Relaxed structures: Cmcm SrSn(010) on Cmc21 BaMgF4(010)

6 cells of SrSn(010) on 6 of BaMgF4(010), with [201] along [001]; the film is strained by +3.9% and −0.1% in the plane and −0.6% along its normal. The learned potential PET-MAD placed the film on the substrate, for up to three pairs of terminations. DFT then relaxed up to 6 Å on each side of the interface, with the rest of the substrate held and the rest of the film rigid, and the same atoms of each slab alone.

The interface (36 Ba, 144 F, 36 Mg, 24 Sn and 24 Sr atoms), relaxed in r2SCAN+rVV10:
264
Lattice="0 11.5293 0 -12.3255 -5.7646 0 0 0 44.8" pbc="T T F"
F -10.271 -1.45 6.761
F -6.163 -1.45 6.761
F -10.271 4.315 6.761
F -6.163 4.315 6.761
F -2.054 4.315 6.761
F -2.054 10.079 6.761
F -10.271 -4.334 7.136
F -10.271 1.431 7.136
F -6.163 1.431 7.136
F -2.054 1.431 7.136
F -6.163 7.196 7.136
F -2.054 7.196 7.136
Ba -8.22 -2.874 7.625
Ba -8.22 2.891 7.625
Ba -4.111 2.891 7.625
Ba -0.003 2.891 7.625
Ba -4.111 8.656 7.625
Ba -0.003 8.656 7.625
Mg -10.271 -0.158 8.202
Mg -6.162 -0.158 8.202
Mg -2.054 -0.158 8.202
Mg -10.271 5.606 8.202
Mg -6.162 5.606 8.202
Mg -2.054 5.606 8.202
F -8.217 -0.192 8.373
F -4.109 -0.193 8.373
F -8.217 5.572 8.373
F -4.109 5.572 8.373
F 0 5.572 8.373
F 0 11.337 8.373
F -10.272 -1.878 9.283
F -6.163 -1.878 9.283
F -10.272 3.886 9.283
F -6.163 3.886 9.283
F -2.055 3.886 9.283
F -2.055 9.651 9.283
F -10.271 -4.804 9.834
F -10.271 0.961 9.834
F -6.163 0.961 9.834
F -2.054 0.961 9.834
F -6.163 6.726 9.834
F -2.054 6.726 9.834
F -8.216 -3.1 10.663
F -8.216 2.664 10.663
F -4.108 2.664 10.663
F 0.001 2.664 10.663
F -4.108 8.429 10.663
F 0.001 8.429 10.663
Mg -10.27 -3.074 10.806
Mg -10.27 2.69 10.806
Mg -6.161 2.69 10.806
Mg -2.053 2.69 10.806
Mg -6.161 8.455 10.806
Mg -2.053 8.455 10.806
Ba -8.217 -0.013 11.634
Ba -4.109 -0.013 11.634
Ba -8.217 5.752 11.634
Ba -4.109 5.752 11.634
Ba 0 5.752 11.634
Ba 0 11.516 11.634
F -10.271 -1.566 11.992
F -6.163 -1.566 11.992
F -10.271 4.199 11.992
F -6.163 4.199 11.992
F -2.054 4.199 11.992
F -2.054 9.963 11.992
F -10.271 -4.25 12.36
F -10.271 1.515 12.36
F -6.163 1.515 12.36
F -2.054 1.515 12.36
F -6.163 7.279 12.36
F -2.054 7.279 12.36
F -8.217 -1.368 13.882
F -4.109 -1.368 13.882
F -8.217 4.397 13.882
F -4.109 4.397 13.882
F 0 4.397 13.882
F 0 10.162 13.882
F -8.217 1.316 14.251
F -4.109 1.317 14.251
F 0 1.317 14.251
F -8.217 7.081 14.251
F -4.109 7.081 14.251
F 0 7.081 14.251
Ba -10.271 -2.895 14.609
Ba -10.271 2.869 14.609
Ba -6.163 2.869 14.609
Ba -2.054 2.869 14.609
Ba -6.163 8.634 14.609
Ba -2.054 8.634 14.609
Mg -8.217 -0.195 15.435
Mg -4.109 -0.195 15.435
Mg -8.217 5.569 15.435
Mg -4.109 5.569 15.435
Mg 0 5.569 15.435
Mg 0 11.334 15.435
F -10.271 -0.225 15.559
F -6.163 -0.225 15.559
F -2.054 -0.225 15.559
F -10.271 5.54 15.559
F -6.163 5.54 15.559
F -2.054 5.54 15.559
F -8.217 -1.945 16.365
F -8.217 3.819 16.365
F -4.109 3.819 16.365
F 0 3.819 16.365
F -4.109 9.584 16.365
F 0 9.584 16.365
F -8.217 0.937 17
F -4.109 0.937 17
F 0 0.937 17
F -8.217 6.702 17
F -4.109 6.702 17
F 0 6.702 17
F -10.271 -3.107 17.806
F -10.271 2.657 17.806
F -6.163 2.657 17.806
F -2.054 2.657 17.806
F -6.163 8.422 17.806
F -2.054 8.422 17.806
Mg -8.217 -3.078 17.93
Mg -8.217 2.687 17.93
Mg -4.109 2.687 17.93
Mg 0 2.687 17.93
Mg -4.109 8.452 17.93
Mg 0 8.452 17.93
Ba -10.271 -0.013 18.756
Ba -6.163 -0.013 18.756
Ba -2.054 -0.013 18.756
Ba -10.271 5.752 18.756
Ba -6.163 5.752 18.756
Ba -2.054 5.752 18.756
F -8.217 -1.566 19.115
F -4.109 -1.566 19.115
F -8.217 4.199 19.115
F -4.109 4.199 19.115
F 0 4.199 19.115
F 0 9.963 19.115
F -8.217 1.515 19.483
F -4.109 1.515 19.483
F 0 1.515 19.483
F -8.217 7.279 19.483
F -4.109 7.279 19.483
F 0 7.279 19.483
F -10.271 -1.368 21.005
F -6.163 -1.368 21.005
F -10.271 4.397 21.005
F -6.163 4.397 21.005
F -2.054 4.397 21.005
F -2.054 10.162 21.005
F -10.271 -4.448 21.373
F -10.271 1.317 21.373
F -6.163 1.316 21.373
F -2.054 1.317 21.373
F -6.163 7.081 21.373
F -2.054 7.081 21.373
Ba -8.226 -2.884 21.713
Ba -12.315 2.848 21.737
Ba -8.202 2.848 21.746
Ba -4.101 2.878 21.744
Ba -0.009 2.877 21.76
Ba -4.125 8.606 21.754
Mg -2.059 -0.186 22.526
Mg -10.219 5.568 22.55
F -12.32 -0.217 22.608
Mg -10.28 -0.185 22.581
Mg -6.196 -0.202 22.56
F -8.218 5.499 22.624
Mg -6.214 5.561 22.565
Mg -2.013 5.593 22.576
F -4.114 -0.285 22.688
F -8.226 -0.187 22.656
F -12.302 5.549 22.701
F -4.131 5.618 22.729
F -6.219 -1.97 23.504
F -10.216 -1.927 23.504
F -10.297 3.799 23.506
F -6.103 3.757 23.452
F -2.131 3.896 23.54
F -2.034 9.747 23.728
F -2.093 1.083 23.956
F -6.103 0.901 24.139
F -10.182 6.751 24.116
F -6.266 6.76 24.118
F -2.008 6.801 24.119
F -10.341 0.901 24.2
F -0.023 2.676 24.778
F -8.174 2.506 24.9
F -4.114 8.445 24.931
F -4.101 2.714 24.997
Mg -10.348 -2.995 25.095
Mg -6.147 2.631 25.129
F -12.322 2.658 25.09
Mg -10.188 2.653 25.1
Mg -2.041 2.745 25.148
Mg -6.189 8.468 25.145
F -8.276 -2.994 25.166
Mg -2.09 8.434 25.268
Ba -4.222 5.627 25.542
Ba -12.296 5.713 25.499
Ba -3.968 -0.155 25.577
Ba -8.17 -0.143 25.965
F -6.335 4.317 25.982
Ba -8.35 5.851 26.101
F -6.048 -1.48 26.183
F -10.261 4.226 26.176
F -2.067 4.346 26.244
Ba -0.024 5.979 26.152
F -10.455 -1.5 26.354
F -1.97 1.293 26.41
F -1.852 9.947 26.484
F -10.593 -4.124 26.619
F -5.904 1.369 26.667
F -9.992 1.588 26.727
F -2.35 7.09 26.697
F -6.23 7.276 26.692
Sr -11 -2.509 28.748
Sr -9.246 2.657 28.898
Sr -5.144 0.995 29.065
Sr -2.868 5.644 29.092
Sr -6.872 7.603 29.098
Sr -1.011 10.312 29.055
Sn -8.121 -0.681 29.568
Sn -12.19 1.213 29.635
Sn -1.912 2.216 29.625
Sn -6.072 4.236 29.551
Sn -10.018 5.923 29.601
Sn -3.989 9.044 29.686
Sn -12.154 -4.542 31.487
Sn -6.055 -1.514 31.536
Sn -10.119 0.29 31.48
Sn -3.961 3.253 31.513
Sn -1.904 7.999 31.534
Sn -8.025 5.13 31.562
Sr -0.83 4.564 32.15
Sr -9.113 -3.071 32.173
Sr -2.948 -0.105 32.179
Sr -7.073 1.814 32.191
Sr -11.128 3.662 32.177
Sr -4.978 6.567 32.215
Sr -12.178 -4.492 34.921
Sr -6.015 -1.61 34.921
Sr -10.123 0.312 34.921
Sr -3.961 3.194 34.921
Sr -8.069 5.116 34.921
Sr -1.906 7.998 34.921
Sn -9.097 -3.052 35.621
Sn -2.935 -0.169 35.621
Sn -7.043 1.752 35.621
Sn -11.152 3.674 35.621
Sn -0.88 4.634 35.621
Sn -4.989 6.556 35.621
Sn -11.149 -2.087 37.575
Sn -4.987 0.795 37.575
Sn -9.095 2.717 37.575
Sn -2.932 5.599 37.575
Sn -7.041 7.521 37.575
Sn -0.878 10.403 37.575
Sr -8.065 -0.646 38.055
Sr -12.174 1.275 38.055
Sr -1.903 2.236 38.055
Sr -6.011 4.158 38.055
Sr -10.12 6.079 38.055
Sr -3.957 8.961 38.055

The strained slab of Cmcm SrSn(010) alone (24 Sn and 24 Sr atoms), relaxed in r2SCAN+rVV10:
48
Lattice="0 11.5293 0 -12.3255 -5.7646 0 0 0 22.4" pbc="T T F"
Sr -11.162 -2.104 6.696
Sr -5 0.779 6.696
Sr -9.108 2.7 6.696
Sr -2.946 5.582 6.696
Sr -7.054 7.504 6.696
Sr -0.891 10.386 6.696
Sn -8.081 -0.662 7.217
Sn -12.19 1.259 7.217
Sn -1.918 2.22 7.217
Sn -6.027 4.141 7.217
Sn -10.135 6.063 7.217
Sn -3.973 8.945 7.217
Sn -12.191 -4.509 9.135
Sn -6.028 -1.627 9.135
Sn -10.137 0.295 9.135
Sn -3.974 3.177 9.135
Sn -8.083 5.099 9.135
Sn -1.92 7.981 9.135
Sr -9.11 -3.066 9.829
Sr -2.947 -0.184 9.829
Sr -7.055 1.737 9.829
Sr -11.164 3.659 9.829
Sr -0.893 4.62 9.829
Sr -5.001 6.541 9.829
Sr -12.188 -4.51 12.554
Sr -6.026 -1.628 12.554
Sr -10.134 0.294 12.554
Sr -3.971 3.176 12.554
Sr -8.08 5.098 12.554
Sr -1.917 7.98 12.554
Sn -9.108 -3.069 13.254
Sn -2.945 -0.187 13.254
Sn -7.054 1.734 13.254
Sn -11.162 3.656 13.254
Sn -0.891 4.617 13.254
Sn -5 6.538 13.254
Sn -11.16 -2.105 15.207
Sn -4.997 0.777 15.207
Sn -9.106 2.699 15.207
Sn -2.943 5.581 15.207
Sn -7.051 7.503 15.207
Sn -0.889 10.385 15.207
Sr -8.076 -0.664 15.688
Sr -12.185 1.257 15.688
Sr -1.913 2.218 15.688
Sr -6.022 4.14 15.688
Sr -10.13 6.061 15.688
Sr -3.968 8.944 15.688
